Relaxed structures from a DFT study of the hcp Ru(0001) / 3 atomic planes of Ta-terminated rock-salt TaN(111) / fcc Rh(111) junction

They can include metastable forms and reference structures, such as a clean host or a free molecule. Learned potentials proposed many of the starting structures, and made any amorphous part.

The stack (N3Rh20Ru20Ta6), relaxed in r2SCAN under constraints:
49
Lattice="5.3919 0 0 -2.6959 4.6695 0 0 0 38" pbc="T T F"
Ru 0 1.556 6.5
Ru 2.696 1.556 6.5
Ru -1.348 3.891 6.5
Ru 1.348 3.891 6.5
Ru 0 0 8.635
Ru 2.696 0 8.635
Ru -1.348 2.335 8.635
Ru 1.348 2.335 8.635
Ru -0.005 1.55 10.757
Ru 2.691 1.569 10.757
Ru -1.337 3.893 10.757
Ru 1.349 3.894 10.772
Ru 2.711 0.035 12.88
Ru -1.348 2.337 12.892
Ru 1.312 2.334 12.879
Ru -2.675 4.641 12.879
Ru -0.085 1.462 15.049
Ru 2.654 1.682 15.049
Ru -1.22 3.867 15.048
Ru 1.349 3.895 15.06
Ta 3.159 0.725 17.255
Ta 0.496 2.373 17.256
Ta 3.096 3.913 17.258
N -1.345 2.337 18.4
N 1.353 0.781 18.563
N 1.351 3.895 18.664
Ta -0.466 0.831 19.808
Ta 2.304 2.333 19.808
Ta -0.477 3.85 19.808
Rh -1.343 2.337 21.903
Rh 2.74 0.089 21.984
Rh 1.259 2.33 21.985
Rh -2.637 4.595 21.984
Rh 1.353 0.779 24.229
Rh 4.091 0.778 24.234
Rh -0.016 3.149 24.234
Rh 2.681 3.078 24.235
Rh 2.706 1.548 26.425
Rh 0.011 1.562 26.425
Rh -1.349 3.891 26.426
Rh 1.354 3.89 26.427
Rh -1.343 2.333 28.584
Rh 1.353 2.333 28.584
Rh -2.691 4.668 28.584
Rh 0.005 4.668 28.584
Rh 1.353 0.777 30.775
Rh 4.049 0.777 30.775
Rh 0.005 3.111 30.775
Rh 2.701 3.111 30.775

The stack (N3Rh20Ru20Ta6), relaxed in r2SCAN under constraints:
49
Lattice="5.3919 0 0 -2.6959 4.6695 0 0 0 38" pbc="T T F"
Ru 0 1.556 6.5
Ru 2.696 1.556 6.5
Ru -1.348 3.891 6.5
Ru 1.348 3.891 6.5
Ru 0 0 8.635
Ru 2.696 0 8.635
Ru -1.348 2.335 8.635
Ru 1.348 2.335 8.635
Ru -0.009 1.559 10.757
Ru 2.697 1.559 10.772
Ru -1.342 3.902 10.757
Ru 1.355 3.885 10.757
Ru 0.001 0.002 12.892
Ru 1.328 2.307 12.879
Ru -1.362 2.369 12.88
Ru 0.037 4.669 12.878
Ru -0.125 1.534 15.049
Ru 1.437 3.797 15.049
Ru -1.306 4.012 15.047
Ru 2.697 1.557 15.062
Ta 3.553 0.038 17.256
Ta 0.954 1.577 17.257
Ta 3.586 3.059 17.257
N 0.002 0.002 18.401
N 0.001 3.114 18.552
N 2.697 1.558 18.676
Ta -0.859 1.518 19.809
Ta 1.813 3.168 19.808
Ta -0.95 4.657 19.808
Rh 5.389 0.002 21.905
Rh 2.786 0.011 21.986
Rh 1.306 2.251 21.983
Rh 3.985 2.415 21.982
Rh -0.045 1.561 24.234
Rh 2.692 1.561 24.224
Rh -1.332 3.93 24.234
Rh 1.366 3.861 24.234
Rh 1.34 0.791 26.424
Rh 4.035 0.777 26.424
Rh -0.004 3.119 26.426
Rh 2.699 3.118 26.425
Rh -0.002 0.006 28.583
Rh 2.694 0.006 28.583
Rh -1.35 2.341 28.583
Rh 1.346 2.341 28.583
Rh -0.002 1.563 30.774
Rh 2.694 1.563 30.774
Rh -1.35 3.898 30.774
Rh 1.346 3.898 30.774

The stack (N3Rh20Ru20Ta6), relaxed in r2SCAN under constraints:
49
Lattice="5.3919 0 0 -2.6959 4.6695 0 0 0 38" pbc="T T F"
Ru 0 1.556 6.5
Ru 2.696 1.556 6.5
Ru -1.348 3.891 6.5
Ru 1.348 3.891 6.5
Ru 0 0 8.635
Ru 2.696 0 8.635
Ru -1.348 2.335 8.635
Ru 1.348 2.335 8.635
Ru 0.001 1.559 10.771
Ru 2.707 1.558 10.757
Ru -1.353 3.903 10.757
Ru 1.343 3.885 10.757
Ru 2.696 0.002 12.892
Ru 1.369 2.306 12.879
Ru -1.332 2.37 12.88
Ru 2.66 4.669 12.879
Ru 2.824 1.532 15.048
Ru 1.263 3.797 15.049
Ru -1.39 4.016 15.049
Ru 0.001 1.56 15.061
Ta 4.541 0.038 17.255
Ta 1.749 1.579 17.256
Ta -0.885 3.061 17.255
N 2.7 0.003 18.401
N 2.701 3.117 18.564
N 0.003 1.56 18.663
Ta 3.567 1.518 19.809
Ta 0.884 3.164 19.811
Ta -1.742 4.668 19.81
Rh 2.7 0.001 21.896
Rh 1.405 2.261 21.981
Rh -1.304 2.418 21.982
Rh 2.61 4.664 21.982
Rh 1.332 0.74 24.24
Rh 4.018 0.819 24.237
Rh 0.048 3.121 24.238
Rh 2.698 3.118 24.232
Rh 2.699 0.007 26.423
Rh 5.387 0.007 26.429
Rh -1.342 2.348 26.43
Rh 1.354 2.336 26.429
Rh 0.004 1.563 28.586
Rh 2.7 1.563 28.586
Rh -1.344 3.898 28.586
Rh 1.352 3.898 28.586
Rh 1.352 0.785 30.777
Rh 4.048 0.785 30.777
Rh 0.004 3.12 30.777
Rh 2.7 3.12 30.777

One of the parted halves (Ru20), relaxed in r2SCAN with the first 8 atoms held:
20
Lattice="5.3919 0 0 -2.6959 4.6695 0 0 0 38" pbc="T T F"
Ru 0 1.556 6.5
Ru 2.696 1.556 6.5
Ru -1.348 3.891 6.5
Ru 1.348 3.891 6.5
Ru 0 0 8.635
Ru 2.696 0 8.635
Ru -1.348 2.335 8.635
Ru 1.348 2.335 8.635
Ru 0 1.561 10.77
Ru 2.696 1.561 10.77
Ru -1.348 3.896 10.769
Ru 1.348 3.896 10.77
Ru 0.001 0 12.922
Ru 2.696 0 12.921
Ru -1.347 2.335 12.92
Ru 1.349 2.335 12.921
Ru 0.002 1.557 14.977
Ru 2.695 1.558 14.977
Ru -1.348 3.894 14.977
Ru 1.349 3.893 14.976

One of the parted halves (N3Rh20Ta6), relaxed in r2SCAN with the first 8 atoms held:
29
Lattice="5.3919 0 0 -2.6959 4.6695 0 0 0 38" pbc="T T F"
Rh -0.002 0.006 28.583
Rh 2.694 0.006 28.583
Rh -1.35 2.341 28.583
Rh 1.346 2.341 28.583
Rh -0.002 1.563 30.774
Rh 2.694 1.563 30.774
Rh -1.35 3.898 30.774
Rh 1.346 3.898 30.774
Ta 3.571 0.004 17.341
Ta 0.914 1.577 17.343
Ta 3.605 3.092 17.343
N 0 0 18.444
N 2.695 1.555 18.619
N 0 3.113 18.602
Ta -0.869 1.51 19.799
Ta 1.821 3.162 19.801
Ta -0.953 4.662 19.799
Rh 5.391 0 21.926
Rh 2.795 0.01 21.983
Rh 1.305 2.243 21.981
Rh 3.985 2.417 21.981
Rh -0.046 1.56 24.232
Rh 2.693 1.56 24.223
Rh -1.329 3.93 24.232
Rh 1.366 3.858 24.232
Rh 1.34 0.79 26.422
Rh 4.035 0.778 26.423
Rh -0.004 3.118 26.425
Rh 2.699 3.118 26.423

One of the parted halves (N3Ru20Ta6), relaxed in r2SCAN with the first 8 atoms held:
29
Lattice="5.3919 0 0 -2.6959 4.6695 0 0 0 38" pbc="T T F"
Ru 0 1.556 6.5
Ru 2.696 1.556 6.5
Ru -1.348 3.891 6.5
Ru 1.348 3.891 6.5
Ru 0 0 8.635
Ru 2.696 0 8.635
Ru -1.348 2.335 8.635
Ru 1.348 2.335 8.635
Ru -0.01 1.558 10.758
Ru 2.697 1.56 10.772
Ru -1.342 3.904 10.758
Ru 1.356 3.885 10.758
Ru 0.001 0.003 12.897
Ru 1.326 2.306 12.887
Ru -1.362 2.373 12.887
Ru 0.04 4.667 12.886
Ru -0.133 1.534 15.044
Ru 2.698 1.558 15.042
Ru 1.44 3.792 15.041
Ru -1.304 4.026 15.042
Ta 3.565 0.046 17.269
Ta 0.96 1.57 17.268
Ta 3.583 3.063 17.267
N 0.006 0.002 18.463
N 0.008 3.114 18.496
N 2.7 1.557 18.609
Ta -0.879 1.551 19.733
Ta 1.798 3.128 19.735
Ta -0.907 4.655 19.733

One of the parted halves (Rh20), relaxed in r2SCAN with the first 8 atoms held:
20
Lattice="5.3919 0 0 -2.6959 4.6695 0 0 0 38" pbc="T T F"
Rh -0.002 0.006 28.583
Rh 2.694 0.006 28.583
Rh -1.35 2.341 28.583
Rh 1.346 2.341 28.583
Rh -0.002 1.563 30.774
Rh 2.694 1.563 30.774
Rh -1.35 3.898 30.774
Rh 1.346 3.898 30.774
Rh -0.001 0.008 22.068
Rh 2.695 0.007 22.068
Rh -1.349 2.342 22.068
Rh 1.346 2.342 22.068
Rh -0.004 1.56 24.216
Rh 2.692 1.559 24.215
Rh -1.352 3.895 24.214
Rh 1.343 3.895 24.214
Rh 1.345 0.783 26.402
Rh 4.04 0.783 26.402
Rh -0.003 3.117 26.402
Rh 2.693 3.117 26.402
